Relaxed structures: Pnma NaMgF3(010) on I4/mmm Sr2TiO4(001)

1 cell of NaMgF3(010) on 2 of Sr2TiO4(001), with [100] along [1-10]; the film is strained by +4.2% and +0.9% in the plane and −1.2% along its normal. The learned potential PET-MAD placed the film on the substrate, for up to three pairs of terminations. DFT then relaxed up to 6 Å on each side of the interface, with the rest of the substrate held and the rest of the film rigid, and the same atoms of each slab alone.

The interface (30 F, 10 Mg, 10 Na, 24 O, 12 Sr and 6 Ti atoms), relaxed in r2SCAN+rVV10:
92
Lattice="3.8813 3.8813 0 -3.8813 3.8813 0 0 0 50.4" pbc="T T F"
O -0.007 3.88 7.513
O 3.875 3.88 7.513
Sr -1.936 1.946 7.68
Sr 1.946 1.946 7.68
Ti 0.002 0.004 9.453
O -0.003 1.942 9.465
O -1.944 3.883 9.467
Ti 0.002 3.885 9.453
O 1.937 3.882 9.467
O -0.003 5.823 9.465
Sr -1.939 1.944 11.312
Sr 1.942 1.944 11.312
O -0.005 3.882 11.466
O 3.876 3.882 11.466
O -1.941 1.941 13.779
O 1.941 1.941 13.779
Sr 0 0 13.938
Sr 0 3.881 13.938
Ti -1.941 1.941 15.769
O 0 1.941 15.769
Ti 1.941 1.941 15.769
O -1.941 3.881 15.769
O 1.941 3.881 15.769
O 0 5.822 15.769
Sr 0 0 17.6
Sr 0 3.881 17.6
O -1.941 1.941 17.759
O 1.941 1.941 17.759
O -3.827 3.845 20.064
O -0.035 3.933 20.064
Sr -1.931 5.802 20.227
Sr 1.923 5.829 20.226
O -0.014 1.945 21.98
Ti -0.002 3.862 22.04
O 1.947 3.866 21.979
Ti 3.866 3.876 22.04
O -1.935 3.893 22.114
O 0.014 5.826 22.113
Sr 1.91 1.925 23.905
Sr 1.928 5.787 23.905
O -0.076 0.126 24.001
O 0.129 3.804 24.001
F -1.921 3.448 25.875
F -0.431 5.839 25.875
Mg -3.856 3.898 25.984
Mg 0.02 3.904 25.984
F 0.476 1.959 26.235
F 1.962 4.354 26.236
Na -1.778 2.138 27.918
F -0.364 4.089 27.913
Na -1.739 5.98 27.915
F 0.21 7.395 27.913
F 0.419 1.962 29.45
F 1.966 4.297 29.455
Mg 0.016 0.041 29.798
Mg 0.044 3.893 29.798
F -1.908 3.554 30.136
F -0.323 5.851 30.137
F -0.218 0.529 31.677
F 0.526 3.651 31.676
Na -2.062 5.615 31.675
Na 1.742 5.696 31.675
F -1.902 3.561 33.177
F -0.311 5.853 33.17
Mg -3.846 3.909 33.542
Mg 0.035 3.908 33.542
F 0.378 1.964 33.911
F 1.972 4.253 33.908
Na -1.675 2.118 35.405
Na 2.13 2.2 35.407
F -0.458 4.167 35.406
F 0.288 7.289 35.407
F 0.377 1.964 36.901
F 1.971 4.253 36.906
Mg -3.848 3.909 37.272
Mg 0.033 3.909 37.272
F -1.903 3.563 37.638
F -0.311 5.853 37.643
Na -2.058 5.622 39.126
Na 1.745 5.698 39.123
F -0.22 0.52 39.151
F 0.522 3.654 39.151
F -1.905 3.559 40.649
F -0.318 5.854 40.65
Mg 0.03 0.046 41.04
Mg 0.05 3.906 41.04
F 0.4 1.965 41.398
F 1.968 4.277 41.397
Na -1.782 2.276 42.698
Na -1.6 5.977 42.694
F -0.438 4.094 42.9
F 0.216 7.321 42.902

The strained slab of Pnma NaMgF3(010) alone (30 F, 10 Mg and 10 Na atoms), relaxed in r2SCAN+rVV10:
50
Lattice="3.8813 3.8813 0 -3.8813 3.8813 0 0 0 30.24" pbc="T T F"
F -1.906 3.741 6.512
F -0.14 5.854 6.511
Mg -3.795 3.863 6.907
Mg -0.016 3.965 6.906
F 0.162 1.965 7.108
F 1.967 4.041 7.109
Na -1.721 2.05 8.648
Na 2.057 2.161 8.654
F -0.443 4.178 8.769
F 0.298 7.315 8.768
F 0.356 1.96 10.231
F 1.965 4.233 10.235
Mg -3.856 3.901 10.642
Mg 0.024 3.901 10.642
F -1.909 3.586 11.023
F -0.291 5.849 11.023
F -0.218 0.528 12.515
F 0.527 3.65 12.514
Na -2.061 5.614 12.514
Na 1.743 5.695 12.514
F -1.902 3.559 14.015
F -0.311 5.852 14.008
Mg -3.846 3.907 14.38
Mg 0.035 3.907 14.38
F 0.379 1.963 14.75
F 1.973 4.251 14.746
Na -1.675 2.117 16.243
Na 2.131 2.199 16.245
F -0.458 4.165 16.244
F 0.288 7.288 16.245
F 0.377 1.963 17.74
F 1.971 4.251 17.744
Mg -3.848 3.908 18.11
Mg 0.033 3.908 18.11
F -1.903 3.562 18.476
F -0.311 5.852 18.481
F -0.22 0.519 19.989
F 0.522 3.653 19.989
Na -2.058 5.62 19.964
Na 1.745 5.697 19.962
F -1.905 3.557 21.487
F -0.318 5.852 21.488
Mg 0.03 0.045 21.878
Mg 0.05 3.905 21.878
F 0.4 1.964 22.236
F 1.968 4.275 22.235
Na -1.782 2.274 23.536
Na -1.6 5.976 23.532
F -0.438 4.093 23.738
F 0.216 7.32 23.74

The interface (30 F, 10 Mg, 10 Na, 24 O, 12 Sr and 6 Ti atoms), relaxed in r2SCAN+rVV10:
92
Lattice="3.8813 3.8813 0 -3.8813 3.8813 0 0 0 50.4" pbc="T T F"
O -0.007 3.88 7.233
O 3.875 3.88 7.233
Sr -1.936 1.946 7.4
Sr 1.946 1.946 7.4
Ti 0.002 0.004 9.173
O -0.003 1.942 9.185
O -1.944 3.883 9.187
Ti 0.002 3.885 9.173
O 1.937 3.882 9.187
O -0.003 5.823 9.185
Sr -1.939 1.944 11.032
Sr 1.942 1.944 11.032
O -0.005 3.882 11.187
O 3.876 3.882 11.187
O -1.941 1.941 13.499
O 1.941 1.941 13.499
Sr 0 0 13.658
Sr 0 3.881 13.658
Ti -1.941 1.941 15.489
O 0 1.941 15.489
Ti 1.941 1.941 15.489
O -1.941 3.881 15.489
O 1.941 3.881 15.489
O 0 5.822 15.489
Sr 0 0 17.32
Sr 0 3.881 17.32
O -1.941 1.941 17.479
O 1.941 1.941 17.479
O -0.033 3.899 19.786
O 0.021 7.725 19.786
Sr -1.95 1.949 19.938
Sr -1.931 5.812 19.938
O 0.001 1.933 21.731
O 1.936 3.878 21.731
Ti -0.004 0.005 21.78
O -1.945 3.876 21.811
Ti 0.006 3.877 21.78
O -0.001 5.814 21.812
Sr -1.931 1.939 23.565
Sr 1.939 1.949 23.565
O 0.048 3.8 23.748
O 3.806 3.925 23.748
F -1.841 5.31 25.944
F 1.433 5.917 25.944
Na -3.735 3.912 26.031
Na 0.034 4.023 26.032
F -0.097 2.216 27.47
F 2.222 3.779 27.469
Mg 1.838 1.857 27.82
Mg 1.862 5.713 27.82
F -2.382 3.786 28.174
F -0.089 5.375 28.175
F -1.548 1.589 29.704
F 1.597 2.329 29.704
Na -0.314 3.634 29.696
Na -0.24 7.443 29.695
F -2.383 3.782 31.21
F -0.093 5.371 31.217
Mg -2.037 5.719 31.582
Mg 1.845 5.719 31.582
F -0.099 2.182 31.948
F 2.188 3.775 31.952
Na 0.059 0.129 33.447
Na 0.134 3.929 33.445
F -1.784 5.218 33.448
F 1.352 5.977 33.447
F -0.101 2.182 34.946
F 2.186 3.775 34.942
Mg -2.039 5.719 35.313
Mg 1.842 5.72 35.312
F -2.383 3.783 35.684
F -0.094 5.373 35.679
F -1.546 1.581 37.177
F 1.591 2.339 37.178
Na -0.329 3.625 37.177
Na -0.252 7.426 37.177
F -2.362 3.78 38.669
F -0.099 5.399 38.67
Mg -2.046 5.714 39.048
Mg 1.835 5.713 39.048
F -0.107 2.158 39.452
F 2.159 3.772 39.456
F -1.775 5.247 40.922
F 1.366 5.988 40.921
Na -0.005 0.104 41.03
Na 0.104 3.874 41.027
F -0.102 1.978 42.59
F 1.972 3.781 42.594
Mg -1.983 5.681 42.783
Mg 1.797 5.782 42.784
F -2.208 3.79 43.19
F -0.093 5.558 43.19

The strained slab of Pnma NaMgF3(010) alone (30 F, 10 Mg and 10 Na atoms), relaxed in r2SCAN+rVV10:
50
Lattice="3.8813 3.8813 0 -3.8813 3.8813 0 0 0 30.72" pbc="T T F"
F -1.852 5.247 6.741
F 1.377 5.899 6.742
Na -3.662 3.9 6.936
Na 0.029 4.089 6.934
F -0.092 2.231 8.262
F 2.243 3.778 8.261
Mg 1.848 1.856 8.6
Mg 1.867 5.718 8.6
F -2.389 3.785 8.988
F -0.086 5.363 8.99
F -1.543 1.589 10.493
F 1.602 2.33 10.493
Na -0.313 3.628 10.509
Na -0.243 7.438 10.507
F -2.378 3.784 12.001
F -0.088 5.373 12.008
Mg -2.032 5.721 12.373
Mg 1.849 5.721 12.373
F -0.094 2.183 12.739
F 2.193 3.777 12.743
Na 0.064 0.131 14.238
Na 0.139 3.93 14.236
F -1.779 5.22 14.239
F 1.356 5.979 14.238
F -0.096 2.184 15.737
F 2.191 3.777 15.733
Mg -2.034 5.721 16.104
Mg 1.847 5.721 16.103
F -2.378 3.784 16.474
F -0.089 5.375 16.47
F -1.541 1.582 17.968
F 1.596 2.341 17.969
Na -0.325 3.627 17.968
Na -0.247 7.428 17.968
F -2.357 3.782 19.46
F -0.094 5.401 19.461
Mg -2.042 5.716 19.839
Mg 1.84 5.715 19.839
F -0.102 2.16 20.242
F 2.164 3.774 20.247
F -1.77 5.249 21.713
F 1.371 5.99 21.712
Na 0 0.106 21.821
Na 0.109 3.876 21.818
F -0.097 1.98 23.381
F 1.977 3.783 23.385
Mg -1.978 5.683 23.574
Mg 1.802 5.783 23.575
F -2.203 3.792 23.98
F -0.088 5.56 23.981
